Relaxed surfaces of MnSi2 (P4/mmm)

Miller indices refer to the conventional cell with roughly a = 2.7 Å, c = 5.2 Å. A slab's termination, or an adsorbate's site, needn't be the most stable one. Unless it was free, the lattice is the bulk crystal's, which may come from another functional.

A (101) slab (10 Mn and 20 Si atoms), relaxed in r2SCAN:
30
Lattice="2.7383 0 0 0 11.6088 0 0 0 25.0476" pbc="T T F"
Si 1.369 0.442 7.341
Si 1.369 6.247 7.341
Mn 0 4.495 7.77
Mn 0 10.299 7.77
Si 1.369 2.654 8.081
Si 1.369 8.459 8.081
Si 1.369 5.061 9.657
Si 1.369 10.866 9.657
Mn 0 3.194 10.085
Mn 0 8.998 10.085
Si 1.369 1.355 10.675
Si 1.369 7.16 10.675
Si 1.369 3.765 12.009
Si 1.369 9.57 12.009
Mn 0 1.929 12.524
Mn 0 7.733 12.524
Si 1.369 0.093 13.039
Si 1.369 5.897 13.039
Si 1.369 2.503 14.373
Si 1.369 8.307 14.373
Mn 0 0.664 14.963
Mn 0 6.469 14.963
Si 1.369 4.601 15.391
Si 1.369 10.406 15.391
Si 1.369 1.204 16.966
Si 1.369 7.008 16.966
Mn 0 5.168 17.278
Mn 0 10.972 17.278
Si 1.369 3.416 17.707
Si 1.369 9.22 17.707

A (001) slab (8 Mn and 16 Si atoms), relaxed in r2SCAN:
24
Lattice="2.7383 0 0 0 5.4765 0 0 0 32.3988" pbc="T T F"
Si 1.365 1.142 7.088
Si 1.365 4.348 7.088
Mn 2.734 2.745 8.162
Mn 2.734 0.007 8.792
Si 1.365 1.48 9.882
Si 1.365 4.01 9.882
Si 1.365 1.446 12.25
Si 1.365 4.044 12.25
Mn 2.734 0.007 13.6
Mn 2.734 2.745 13.664
Si 1.365 1.395 15.018
Si 1.365 4.095 15.018
Si 1.365 1.357 17.369
Si 1.365 4.134 17.369
Mn 2.734 0.007 18.724
Mn 2.734 2.745 18.786
Si 1.365 1.307 20.136
Si 1.365 4.184 20.136
Si 1.365 1.273 22.505
Si 1.365 4.218 22.505
Mn 2.734 2.745 23.595
Mn 2.734 0.007 24.225
Si 1.365 1.61 25.299
Si 1.365 3.881 25.299

A (100) slab (8 Mn and 16 Si atoms), relaxed in r2SCAN:
24
Lattice="2.7383 0 0 0 10.2358 0 0 0 25.2331" pbc="T T F"
Si 1.369 1.39 7.312
Si 1.369 3.735 7.311
Mn 0 0.075 8.568
Mn 0 5.051 8.569
Si 1.369 6.513 9.778
Si 1.369 8.847 9.775
Si 1.369 1.407 9.992
Si 1.369 3.715 9.991
Mn 0 5.129 11.255
Mn 0 10.227 11.255
Si 1.369 6.503 12.567
Si 1.369 8.851 12.566
Si 1.369 1.385 12.667
Si 1.369 3.733 12.666
Mn 0 0.008 13.978
Mn 0 5.107 13.978
Si 1.369 6.521 15.242
Si 1.369 8.829 15.241
Si 1.369 1.388 15.458
Si 1.369 3.723 15.455
Mn 0 5.185 16.664
Mn 0 10.161 16.665
Si 1.369 6.501 17.923
Si 1.369 8.845 17.921

A (102) slab (12 Mn and 24 Si atoms), relaxed in r2SCAN:
36
Lattice="2.7383 0 0 0 14.9914 0 0 0 23.7788" pbc="T T F"
Mn 0 7.36 7.043
Mn 0 14.855 7.043
Si 1.369 5.26 7.113
Si 1.369 12.755 7.113
Si 1.369 1.84 7.396
Si 1.369 9.336 7.396
Si 1.369 3.58 8.985
Si 1.369 11.076 8.985
Mn 0 5.536 9.097
Mn 0 13.032 9.097
Si 1.369 7.412 9.206
Si 1.369 14.908 9.206
Si 1.369 1.547 10.913
Mn 0 3.482 10.928
Si 1.369 9.043 10.913
Mn 0 10.978 10.928
Si 1.369 5.447 11.013
Si 1.369 12.943 11.013
Si 1.369 7.037 12.766
Si 1.369 14.533 12.766
Mn 0 1.506 12.851
Si 1.369 3.441 12.866
Mn 0 9.002 12.851
Si 1.369 10.936 12.866
Si 1.369 5.072 14.573
Si 1.369 12.568 14.573
Mn 0 6.948 14.681
Mn 0 14.444 14.681
Si 1.369 1.408 14.794
Si 1.369 8.904 14.794
Si 1.369 3.148 16.382
Si 1.369 10.644 16.382
Mn 0 5.124 16.736
Si 1.369 7.224 16.666
Mn 0 12.62 16.736
Si 1.369 14.72 16.666
